Relaxed structures from a DFT study of pyridine adsorbed on Si0.5Ge0.5(100)-(2×1), with one H on each dimer atom

They can include metastable forms and reference structures, such as a clean host or a free molecule. Learned potentials proposed many of the starting structures, and made any amorphous part.

A slab (C5Ge28H29NSi28), relaxed in r2SCAN+rVV10 with the first 32 atoms held:
91
Lattice="11.0667 0 0 0 11.0667 0 0 0 32" pbc="T T F"
H 3.598 0.842 5.015
H 9.121 0.841 5.006
H 4.704 1.916 5.021
H 10.257 1.954 5.036
H 0.807 3.582 5.037
H 6.372 3.599 5.017
H 1.93 4.685 5.029
H 7.483 4.721 5.046
H 9.133 6.326 5.044
H 3.584 6.371 5
H 4.724 7.489 5.036
H 10.237 7.505 5.044
H 0.831 9.102 5.049
H 6.342 9.119 5.042
H 1.928 10.234 5.017
H 7.467 10.225 5.018
Ge 2.767 0 5.959
Ge 8.3 0 5.959
Si 0 2.767 5.959
Ge 5.533 2.767 5.959
Ge 2.767 5.533 5.959
Si 8.3 5.533 5.959
Si 0 8.3 5.959
Si 5.533 8.3 5.959
Si 1.383 1.383 7.343
Ge 6.917 1.383 7.343
Si 4.15 4.15 7.343
Ge 9.683 4.15 7.343
Si 1.383 6.917 7.343
Si 6.917 6.917 7.343
Ge 4.15 9.683 7.343
Ge 9.683 9.683 7.343
Si 2.724 2.81 8.673
Si 0.05 5.515 8.704
Ge 5.53 5.534 8.72
Ge 2.751 8.278 8.742
Si 8.262 8.303 8.689
Si 5.553 11.046 8.713
Ge 11.065 0.042 8.761
Ge 8.333 2.738 8.786
Ge 4.12 1.386 9.977
Ge 9.67 6.904 9.993
Si 1.368 4.131 10.136
Si 6.933 4.163 10.054
Si 1.393 9.697 10.062
Si 9.716 1.394 10.23
Ge 4.159 6.919 10.222
Ge 6.912 9.666 10.169
Si 8.277 5.543 11.349
Si 2.772 11.061 11.344
Ge 5.537 2.775 11.36
Ge 11.056 8.321 11.386
Si 0.036 2.765 11.573
Ge 2.724 5.497 11.624
Si 5.539 8.305 11.632
Ge 8.347 11.053 11.643
Si 1.46 1.288 12.808
Ge 9.637 4.245 12.838
Si 6.99 6.84 12.834
Si 4.086 9.779 12.819
Ge 6.832 1.439 12.928
Ge 4.227 4.076 12.942
Si 9.781 9.605 12.939
Ge 1.288 6.985 12.963
Si 4.995 0.456 14.099
Ge 3.258 2.176 14.135
Ge 7.783 3.328 14.147
Si 6.068 5.078 14.102
Ge 8.789 7.771 14.133
Ge 2.283 8.892 14.125
Si 0.524 10.6 14.074
Si 10.509 6.044 14.151
H 5.342 0.037 15.491
H 5.728 5.489 15.498
H 10.818 5.571 15.53
H 8.304 8.121 15.546
H 0.209 11.06 15.457
H 2.829 2.512 15.574
H 8.19 2.988 15.593
H 2.742 8.591 15.559
H 1.395 6.767 16.833
N 11.025 8.238 16.77
H 9.629 9.743 16.912
C 0.894 7.537 17.412
C 10.389 9.189 17.455
C 1.238 7.755 18.74
C 10.66 9.484 18.785
H 2.01 7.157 19.206
H 10.114 10.273 19.288
C 0.574 8.752 19.44
H 0.816 8.953 20.477

A slab (C5Ge28H29NSi28), relaxed in r2SCAN+rVV10 with the first 32 atoms held:
91
Lattice="11.0667 0 0 0 11.0667 0 0 0 32" pbc="T T F"
H 3.598 0.842 5.015
H 9.121 0.841 5.006
H 4.704 1.916 5.021
H 10.257 1.954 5.036
H 0.807 3.582 5.037
H 6.372 3.599 5.017
H 1.93 4.685 5.029
H 7.483 4.721 5.046
H 9.133 6.326 5.044
H 3.584 6.371 5
H 4.724 7.489 5.036
H 10.237 7.505 5.044
H 0.831 9.102 5.049
H 6.342 9.119 5.042
H 1.928 10.234 5.017
H 7.467 10.225 5.018
Ge 2.767 0 5.959
Ge 8.3 0 5.959
Si 0 2.767 5.959
Ge 5.533 2.767 5.959
Ge 2.767 5.533 5.959
Si 8.3 5.533 5.959
Si 0 8.3 5.959
Si 5.533 8.3 5.959
Si 1.383 1.383 7.343
Ge 6.917 1.383 7.343
Si 4.15 4.15 7.343
Ge 9.683 4.15 7.343
Si 1.383 6.917 7.343
Si 6.917 6.917 7.343
Ge 4.15 9.683 7.343
Ge 9.683 9.683 7.343
Si 2.727 2.806 8.675
Si 0.054 5.512 8.701
Ge 5.533 5.533 8.722
Ge 2.755 8.274 8.741
Si 8.258 8.305 8.687
Si 5.55 11.049 8.715
Ge 11.063 0.045 8.761
Ge 8.329 2.741 8.787
Ge 4.121 1.386 9.989
Ge 9.668 6.901 9.979
Si 1.372 4.128 10.134
Si 6.928 4.16 10.065
Si 1.397 9.698 10.052
Si 9.71 1.397 10.228
Ge 4.164 6.918 10.224
Ge 6.905 9.668 10.17
Si 8.285 5.545 11.345
Si 2.772 11.05 11.349
Ge 5.528 2.78 11.383
Ge 11.052 8.325 11.359
Si 0.038 2.761 11.569
Ge 2.735 5.488 11.622
Si 5.538 8.307 11.642
Ge 8.335 11.06 11.641
Si 1.462 1.284 12.801
Ge 9.638 4.238 12.834
Si 6.994 6.835 12.832
Si 4.087 9.781 12.843
Ge 6.822 1.436 12.947
Ge 1.288 6.987 12.922
Si 9.781 9.607 12.911
Ge 4.221 4.077 12.98
Si 4.983 0.463 14.132
Ge 7.79 3.328 14.149
Si 6.081 5.083 14.118
Si 10.525 6.048 14.124
Ge 8.799 7.778 14.114
Ge 2.265 8.879 14.118
Si 0.511 10.596 14.061
Ge 3.235 2.17 14.157
H 5.334 0.038 15.519
H 5.782 5.541 15.503
H 10.863 5.645 15.523
H 8.371 8.142 15.546
H 0.171 11.014 15.454
H 2.719 2.467 15.566
H 8.245 2.996 15.58
H 2.658 8.536 15.567
H 3.092 4.272 16.947
N 4.859 3.233 17.128
H 6.697 2.362 17.427
C 4.093 4.298 17.371
C 6.095 3.243 17.628
C 4.516 5.398 18.105
H 3.848 6.235 18.267
C 6.619 4.3 18.362
C 5.811 5.402 18.605
H 7.637 4.256 18.729
H 6.183 6.248 19.17

A slab (C5Ge28H29NSi28), relaxed in r2SCAN+rVV10 with the first 32 atoms held:
91
Lattice="11.0667 0 0 0 11.0667 0 0 0 32" pbc="T T F"
H 3.598 0.842 5.015
H 9.121 0.841 5.006
H 4.704 1.916 5.021
H 10.257 1.954 5.036
H 0.807 3.582 5.037
H 6.372 3.599 5.017
H 1.93 4.685 5.029
H 7.483 4.721 5.046
H 9.133 6.326 5.044
H 3.584 6.371 5
H 4.724 7.489 5.036
H 10.237 7.505 5.044
H 0.831 9.102 5.049
H 6.342 9.119 5.042
H 1.928 10.234 5.017
H 7.467 10.225 5.018
Ge 2.767 0 5.959
Ge 8.3 0 5.959
Si 0 2.767 5.959
Ge 5.533 2.767 5.959
Ge 2.767 5.533 5.959
Si 8.3 5.533 5.959
Si 0 8.3 5.959
Si 5.533 8.3 5.959
Si 1.383 1.383 7.343
Ge 6.917 1.383 7.343
Si 4.15 4.15 7.343
Ge 9.683 4.15 7.343
Si 1.383 6.917 7.343
Si 6.917 6.917 7.343
Ge 4.15 9.683 7.343
Ge 9.683 9.683 7.343
Si 2.724 2.808 8.675
Si 0.052 5.512 8.701
Ge 5.534 5.533 8.721
Ge 2.754 8.275 8.741
Si 8.259 8.303 8.688
Si 5.549 11.048 8.713
Ge 11.063 0.045 8.76
Ge 8.331 2.741 8.787
Ge 4.12 1.387 9.984
Ge 9.667 6.899 9.984
Si 1.367 4.13 10.136
Si 6.931 4.161 10.062
Si 1.395 9.698 10.052
Si 9.713 1.399 10.228
Ge 4.161 6.916 10.222
Ge 6.905 9.668 10.167
Si 2.769 11.055 11.345
Ge 5.527 2.781 11.372
Si 8.284 5.541 11.352
Ge 11.053 8.322 11.363
Si 0.034 2.765 11.576
Ge 2.73 5.489 11.622
Si 5.538 8.304 11.635
Ge 8.336 11.061 11.634
Si 1.459 1.286 12.805
Si 6.99 6.835 12.831
Si 4.083 9.777 12.827
Ge 6.825 1.44 12.933
Ge 9.632 4.237 12.853
Ge 1.286 6.985 12.932
Si 9.775 9.607 12.907
Ge 4.215 4.071 12.967
Si 4.989 0.456 14.104
Ge 3.243 2.164 14.15
Si 6.062 5.084 14.107
Si 10.521 6.051 14.137
Ge 8.793 7.78 14.115
Ge 2.259 8.892 14.107
Si 0.501 10.6 14.056
Ge 7.771 3.329 14.16
H 5.341 0.032 15.493
H 5.75 5.534 15.49
H 10.857 5.657 15.538
H 8.362 8.15 15.545
H 0.166 11.011 15.452
H 2.783 2.48 15.574
H 8.176 2.99 15.605
H 2.656 8.593 15.562
H 2.337 6.375 16.487
N 3.301 4.615 16.931
C 3.199 5.943 16.986
H 4.417 2.971 17.464
C 4.35 4.054 17.533
C 4.12 6.757 17.634
H 3.989 7.832 17.637
C 5.321 4.778 18.215
C 5.202 6.16 18.266
H 6.152 4.266 18.684
H 5.943 6.76 18.78

A slab (C5Ge28H29NSi28), relaxed in r2SCAN+rVV10 with the first 32 atoms held:
91
Lattice="11.0667 0 0 0 11.0667 0 0 0 32" pbc="T T F"
H 3.598 0.842 5.015
H 9.121 0.841 5.006
H 4.704 1.916 5.021
H 10.257 1.954 5.036
H 0.807 3.582 5.037
H 6.372 3.599 5.017
H 1.93 4.685 5.029
H 7.483 4.721 5.046
H 9.133 6.326 5.044
H 3.584 6.371 5
H 4.724 7.489 5.036
H 10.237 7.505 5.044
H 0.831 9.102 5.049
H 6.342 9.119 5.042
H 1.928 10.234 5.017
H 7.467 10.225 5.018
Ge 2.767 0 5.959
Ge 8.3 0 5.959
Si 0 2.767 5.959
Ge 5.533 2.767 5.959
Ge 2.767 5.533 5.959
Si 8.3 5.533 5.959
Si 0 8.3 5.959
Si 5.533 8.3 5.959
Si 1.383 1.383 7.343
Ge 6.917 1.383 7.343
Si 4.15 4.15 7.343
Ge 9.683 4.15 7.343
Si 1.383 6.917 7.343
Si 6.917 6.917 7.343
Ge 4.15 9.683 7.343
Ge 9.683 9.683 7.343
Si 2.724 2.809 8.675
Si 0.05 5.513 8.704
Ge 5.532 5.533 8.72
Ge 2.754 8.276 8.742
Si 8.26 8.303 8.689
Si 5.549 11.048 8.714
Ge 11.064 0.045 8.759
Ge 8.332 2.741 8.787
Ge 4.12 1.389 9.984
Ge 9.666 6.901 9.989
Si 1.368 4.13 10.137
Si 6.931 4.163 10.059
Si 1.395 9.7 10.054
Si 9.717 1.399 10.227
Ge 4.161 6.915 10.222
Ge 6.906 9.666 10.168
Si 2.767 11.06 11.347
Ge 5.532 2.78 11.369
Si 8.276 5.544 11.354
Ge 11.059 8.322 11.368
Si 0.037 2.766 11.579
Ge 2.731 5.489 11.624
Si 5.537 8.302 11.636
Ge 8.341 11.061 11.632
Si 1.463 1.291 12.817
Ge 9.63 4.24 12.845
Si 6.985 6.836 12.844
Si 4.084 9.778 12.821
Ge 6.831 1.439 12.93
Ge 1.29 6.984 12.941
Si 9.778 9.609 12.909
Ge 4.22 4.07 12.964
Si 4.998 0.451 14.099
Si 6.062 5.076 14.119
Si 10.517 6.051 14.13
Ge 8.796 7.783 14.115
Ge 2.267 8.894 14.111
Si 0.506 10.599 14.062
Ge 3.261 2.164 14.153
Ge 7.779 3.326 14.158
H 5.35 0.024 15.486
H 5.729 5.492 15.514
H 10.822 5.642 15.527
H 8.374 8.153 15.547
H 0.17 11.008 15.46
H 2.851 2.481 15.593
H 8.193 2.985 15.601
H 2.684 8.607 15.562
H 3.178 6.52 16.583
N 2.221 4.721 16.857
C 2.32 6.038 17.041
H 1.112 3.031 17.237
C 1.177 4.102 17.41
C 1.399 6.784 17.768
H 1.527 7.854 17.874
C 0.207 4.754 18.163
C 0.321 6.125 18.345
H 10.447 4.197 18.586
H 10.647 6.671 18.918

A slab (C5Ge28H29NSi28), relaxed in r2SCAN+rVV10 with the first 32 atoms held:
91
Lattice="11.0667 0 0 0 11.0667 0 0 0 32" pbc="T T F"
H 3.598 0.842 5.015
H 9.121 0.841 5.006
H 4.704 1.916 5.021
H 10.257 1.954 5.036
H 0.807 3.582 5.037
H 6.372 3.599 5.017
H 1.93 4.685 5.029
H 7.483 4.721 5.046
H 9.133 6.326 5.044
H 3.584 6.371 5
H 4.724 7.489 5.036
H 10.237 7.505 5.044
H 0.831 9.102 5.049
H 6.342 9.119 5.042
H 1.928 10.234 5.017
H 7.467 10.225 5.018
Ge 2.767 0 5.959
Ge 8.3 0 5.959
Si 0 2.767 5.959
Ge 5.533 2.767 5.959
Ge 2.767 5.533 5.959
Si 8.3 5.533 5.959
Si 0 8.3 5.959
Si 5.533 8.3 5.959
Si 1.383 1.383 7.343
Ge 6.917 1.383 7.343
Si 4.15 4.15 7.343
Ge 9.683 4.15 7.343
Si 1.383 6.917 7.343
Si 6.917 6.917 7.343
Ge 4.15 9.683 7.343
Ge 9.683 9.683 7.343
Si 2.721 2.809 8.672
Si 0.049 5.512 8.703
Ge 5.543 5.529 8.727
Ge 2.749 8.28 8.74
Si 8.259 8.304 8.685
Si 5.549 11.046 8.712
Ge 11.063 0.046 8.763
Ge 8.334 2.741 8.789
Ge 4.116 1.387 9.977
Ge 9.662 6.9 9.983
Si 1.356 4.118 10.134
Si 6.956 4.171 10.076
Si 1.389 9.697 10.061
Si 9.72 1.405 10.232
Ge 4.156 6.916 10.212
Ge 6.907 9.667 10.164
Si 2.767 11.061 11.349
Ge 5.539 2.774 11.354
Si 8.309 5.551 11.385
Ge 11.05 8.308 11.371
Si 0.01 2.789 11.598
Ge 2.717 5.488 11.602
Si 5.528 8.307 11.623
Ge 8.346 11.059 11.628
Si 1.445 1.286 12.812
Si 6.962 6.838 12.83
Si 4.088 9.781 12.822
Ge 6.839 1.444 12.92
Ge 4.219 4.074 12.93
Ge 9.705 4.344 12.931
Ge 1.28 6.96 12.94
Si 9.768 9.594 12.911
Si 5.013 0.451 14.093
Ge 3.271 2.161 14.122
Ge 7.793 3.34 14.118
Si 6.057 5.068 14.096
Ge 8.728 7.797 14.123
Ge 2.284 8.864 14.096
Si 0.518 10.567 14.052
Si 10.595 6.231 14.443
H 0.504 3.445 14.902
H 5.348 0.043 15.491
H 5.716 5.481 15.494
H 8.251 8.257 15.519
H 0.177 10.963 15.456
H 2.865 2.5 15.573
H 8.118 2.979 15.587
H 0.064 7.099 15.585
H 2.679 8.551 15.551
C 11.065 3.672 15.834
N 10.498 4.88 15.921
H 0.442 1.812 16.777
C 11.008 2.765 16.877
C 9.835 5.228 17.032
H 9.432 6.234 17.044
C 10.288 3.102 18.015
C 9.683 4.35 18.088
H 10.198 2.399 18.834
H 9.105 4.648 18.952
